Relaxed crystal structures

Zr5Al3C (P63/mcm), relaxed in r2SCAN:
{"group": "P6_3/mcm", "cell": {"a": 8.317, "c": 5.628}, "sites": [["Zr", "4d", "1/3", "2/3", 0], ["Zr", "6g", 0.223, 0, 0.25], ["Al", "6g", 0.5992, 0, 0.25], ["C", "2b", 0, 0, 0]]}

Zr5CTe3 (C2/m), relaxed in r2SCAN:
{"group": "C2/m", "cell": {"a": 15.679, "b": 3.655, "c": 14.374, "beta": 93.69}, "sites": [["Zr", "4i", 0.1858, 0, 0.0516], ["Zr", "4i", 0.3599, 0, 0.1611], ["Zr", "4i", 0.7134, 0, 0.2368], ["Zr", "4i", 0.0606, 0, 0.2727], ["Zr", "4i", 0.2645, 0, 0.4073], ["C", "4i", 0.7788, 0, 0.0978], ["Te", "4i", 0.619, 0, 0.4214], ["Te", "4i", 0.8897, 0, 0.3307], ["Te", "4i", 0.5454, 0, 0.1149]]}

Zr5OsTe3 (C2/m), relaxed in r2SCAN:
{"group": "C2/m", "cell": {"a": 15.914, "b": 3.827, "c": 14.536, "beta": 101.79}, "sites": [["Zr", "4i", 0.1189, 0, 0.0408], ["Zr", "4i", 0.3241, 0, 0.1653], ["Zr", "4i", 0.6788, 0, 0.2295], ["Zr", "4i", 0.0338, 0, 0.2767], ["Zr", "4i", 0.2527, 0, 0.4052], ["Os", "4i", 0.7342, 0, 0.0634], ["Te", "4i", 0.6147, 0, 0.4197], ["Te", "4i", 0.8683, 0, 0.3365], ["Te", "4i", 0.4962, 0, 0.1204]]}

Zr5IrTe3 (C2/m), relaxed in r2SCAN:
{"group": "C2/m", "cell": {"a": 15.849, "b": 3.845, "c": 14.409, "beta": 101.67}, "sites": [["Zr", "4i", 0.1174, 0, 0.0368], ["Zr", "4i", 0.3262, 0, 0.1657], ["Zr", "4i", 0.6805, 0, 0.2305], ["Zr", "4i", 0.035, 0, 0.2769], ["Zr", "4i", 0.2513, 0, 0.4045], ["Ir", "4i", 0.7351, 0, 0.0622], ["Te", "4i", 0.6139, 0, 0.421], ["Te", "4i", 0.8685, 0, 0.3355], ["Te", "4i", 0.4985, 0, 0.1196]]}

Zr5CTe3 (Pnma), relaxed in r2SCAN:
{"group": "Pnma", "cell": {"a": 20.614, "b": 3.717, "c": 12.754}, "sites": [["Zr", "4c", 0.1784, 0.75, 0.0355], ["Zr", "4c", 0.1544, 0.25, 0.2319], ["Zr", "4c", 0.2827, 0.25, 0.1394], ["Zr", "4c", 0.2324, 0.25, 0.8537], ["Zr", "4c", 0.064, 0.25, 0.9822], ["C", "4c", 0.2217, 0.75, 0.1971], ["Te", "4c", 0.1225, 0.75, 0.8151], ["Te", "4c", 0.0496, 0.75, 0.1603], ["Te", "4c", 0.3228, 0.75, 0.9629]]}

Zr5CTe3 (Pnma), relaxed in PBEsol:
{"group": "Pnma", "cell": {"a": 20.358, "b": 3.648, "c": 12.657}, "sites": [["Zr", "4c", 0.179, 0.75, 0.0351], ["Zr", "4c", 0.1546, 0.25, 0.2324], ["Zr", "4c", 0.2846, 0.25, 0.1397], ["Zr", "4c", 0.232, 0.25, 0.855], ["Zr", "4c", 0.0646, 0.25, 0.9819], ["C", "4c", 0.2226, 0.75, 0.1969], ["Te", "4c", 0.1205, 0.75, 0.8158], ["Te", "4c", 0.0493, 0.75, 0.1599], ["Te", "4c", 0.3236, 0.75, 0.9632]]}

Zr5CTe3 (C2/m), no spin, relaxed in r2SCAN:
{"group": "C2/m", "cell": {"a": 20.986, "b": 3.718, "c": 13.174, "beta": 109.59}, "sites": [["Zr", "4i", 0.9395, 0, 0.1098], ["Zr", "4i", 0.5643, 0, 0.0942], ["Zr", "4i", 0.4735, 0, 0.316], ["Zr", "4i", 0.3151, 0, 0.0683], ["Zr", "4i", 0.0675, 0, 0.5102], ["C", "2a", 0, 0, 0], ["C", "2d", 0, 0.5, 0.5], ["Te", "4i", 0.8552, 0, 0.2607], ["Te", "4i", 0.0771, 0, 0.294], ["Te", "4i", 0.1814, 0, 0.1004]]}

Zr8CTe6 (C2/m), no spin, relaxed in r2SCAN:
{"group": "C2/m", "cell": {"a": 21.087, "b": 3.701, "c": 11.019, "beta": 115.25}, "sites": [["Zr", "4i", 0.113, 0, 0.134], ["Zr", "4i", 0.4837, 0, 0.1236], ["Zr", "4i", 0.6797, 0, 0.3881], ["Zr", "4i", 0.7184, 0, 0.0858], ["C", "2a", 0, 0, 0], ["Te", "4i", 0.2687, 0, 0.3203], ["Te", "4i", 0.0672, 0, 0.3638], ["Te", "4i", 0.8679, 0, 0.1262]]}

Zr5CTe3 (Pmm2), relaxed in r2SCAN:
{"group": "Pmm2", "cell": {"a": 3.6, "b": 17.229, "c": 6.331}, "sites": [["Zr", "1a", 0, 0, 0], ["Zr", "1c", 0.5, 0, 0.49], ["Te", "2g", 0, 0.118, 0.3273], ["Te", "2h", 0.5, 0.1156, 0.8257], ["Zr", "2g", 0, 0.2382, 0.9805], ["Zr", "2h", 0.5, 0.2403, 0.5113], ["C", "2g", 0, 0.3084, 0.6697], ["Zr", "2g", 0, 0.3786, 0.3569], ["Zr", "2h", 0.5, 0.3767, 0.8301], ["Te", "1b", 0, 0.5, 0.0117], ["Te", "1d", 0.5, 0.5, 0.5115]]}

Zr5C2Te3 (P-6m2), no spin, relaxed in r2SCAN:
{"group": "P-6m2", "cell": {"a": 3.6, "c": 17.228}, "sites": [["Zr", "1a", 0, 0, 0], ["Te", "2h", "1/3", "2/3", 0.1164], ["Zr", "2g", 0, 0, 0.2412], ["C", "2i", "2/3", "1/3", 0.3086], ["Zr", "2h", "1/3", "2/3", 0.3767], ["Te", "1b", 0, 0, 0.5]]}

Zr5OsTe3 (Pnma), relaxed in r2SCAN:
{"group": "Pnma", "cell": {"a": 15.759, "b": 3.801, "c": 16.568}, "sites": [["Zr", "4c", 0.0647, 0.75, 0.0361], ["Zr", "4c", 0.0814, 0.75, 0.2236], ["Zr", "4c", 0.878, 0.75, 0.1145], ["Zr", "4c", 0.2046, 0.25, 0.1057], ["Zr", "4c", 0.919, 0.25, 0.2911], ["Os", "4c", -0.0066, 0.25, 0.1511], ["Te", "4c", 0.2467, 0.75, 0.9741], ["Te", "4c", 0.2715, 0.75, 0.2306], ["Te", "4c", 1.0143, 0.75, 0.3882]]}

Zr5CTe3 (Pnma), relaxed in PBEsol:
{"group": "Pnma", "cell": {"a": 14.415, "b": 3.552, "c": 15.407}, "sites": [["Zr", "4c", 0.9053, 0.25, 0.0073], ["Zr", "4c", 0.0246, 0.25, 0.1676], ["Zr", "4c", 0.8469, 0.75, 0.1805], ["Zr", "4c", 0.6704, 0.25, 0.1628], ["Zr", "4c", 0.8432, 0.25, 0.3412], ["C", "4c", 0.9687, 0.75, 0.0844], ["Te", "4c", 0.6887, 0.75, 0.3159], ["Te", "4c", 0.0012, 0.75, 0.3266], ["Te", "4c", 0.7241, 0.75, 0.0226]]}

Zr5CTe3 (Cmmm), relaxed in PBEsol:
{"group": "Cmmm", "cell": {"a": 14.138, "b": 16.414, "c": 3.651}, "sites": [["Zr", "2a", 0, 0, 0], ["Zr", "8q", 0.1401, 0.089, 0.5], ["Zr", "2c", 0.5, 0, 0.5], ["Zr", "4g", 0.3123, 0, 0], ["Zr", "4i", 0, 0.3587, 0], ["C", "4g", 0.1573, 0, 0], ["Te", "4i", 0, 0.1795, 0], ["Te", "8q", 0.3398, 0.1368, 0.5]]}

Zr5TaSb3 (Immm), relaxed in r2SCAN:
{"group": "Immm", "cell": {"a": 12.306, "b": 4.152, "c": 15.612}, "sites": [["Ta", "2b", 0, 0.5, 0.5], ["Ta", "2d", 0.5, 0, 0.5], ["Zr", "4e", 0.1633, 0, 0], ["Zr", "4f", 0.3406, 0.5, 0], ["Zr", "4i", 0, 0, 0.3254], ["Zr", "8m", 0.3346, 0, 0.3265], ["Sb", "4i", 0, 0, 0.1377], ["Sb", "8m", 0.3342, 0, 0.1385]]}

Zr5CTe3 (P21/m), no spin, relaxed in r2SCAN:
{"group": "P2_1/m", "cell": {"a": 10.188, "b": 3.692, "c": 11.209, "beta": 94.76}, "sites": [["Zr", "2e", 0.0021, 0.25, 0.1128], ["Zr", "2e", 0.2768, 0.25, 0.0274], ["Zr", "2e", 0.2198, 0.75, 0.2479], ["Zr", "2e", 0.1007, 0.25, 0.4363], ["Zr", "2e", 0.4392, 0.25, 0.3497], ["C", "2e", 0.1404, 0.75, 0.0518], ["Te", "2e", 0.3147, 0.75, 0.5119], ["Te", "2e", 0.4977, 0.75, 0.1562], ["Te", "2e", 0.9227, 0.75, 0.2988]]}

Zr5CTe3 (P63/mcm), no spin, relaxed in r2SCAN:
{"group": "P6_3/mcm", "cell": {"a": 8.353, "c": 6.027}, "sites": [["Zr", "4d", "1/3", "2/3", 0], ["Zr", "6g", 0.2158, 0, 0.25], ["Te", "6g", 0.5999, 0, 0.25], ["C", "2b", 0, 0, 0]]}

Zr5PtSb3 (P63/mcm), relaxed in r2SCAN:
{"group": "P6_3/mcm", "cell": {"a": 8.728, "c": 5.813}, "sites": [["Zr", "4d", "1/3", "2/3", 0], ["Zr", "6g", 0.2689, 0, 0.25], ["Sb", "6g", 0.6135, 0, 0.25], ["Pt", "2b", 0, 0, 0]]}

Zr5CSb3 (Pnma), relaxed in r2SCAN:
{"group": "Pnma", "cell": {"a": 11.096, "b": 8.914, "c": 7.954}, "sites": [["Zr", "8d", 0.0636, 0.0526, 0.1908], ["Zr", "4c", 0.2469, 0.25, 0.8024], ["Zr", "4c", 0.2895, 0.25, 0.3684], ["Zr", "4c", 0.0083, 0.25, 0.5416], ["Sb", "8d", 0.3256, 0.0261, 0.0891], ["Sb", "4c", 0.4944, 0.25, 0.5891], ["C", "4c", 0.1077, 0.25, 0.3189]]}

Zr5CSb3 (Pnma), relaxed in r2SCAN:
{"group": "Pnma", "cell": {"a": 21.593, "b": 3.612, "c": 12.927}, "sites": [["Zr", "4c", 0.1819, 0.75, 0.008], ["Zr", "4c", 0.1581, 0.25, 0.2045], ["Zr", "4c", 0.2859, 0.25, 0.1079], ["Zr", "4c", 0.2328, 0.25, 0.8239], ["Zr", "4c", 0.0703, 0.25, 0.9429], ["C", "4c", 0.2253, 0.75, 0.1676], ["Sb", "4c", 0.1252, 0.75, 0.7867], ["Sb", "4c", 0.0587, 0.75, 0.1242], ["Sb", "4c", 0.3203, 0.75, 0.9324]]}
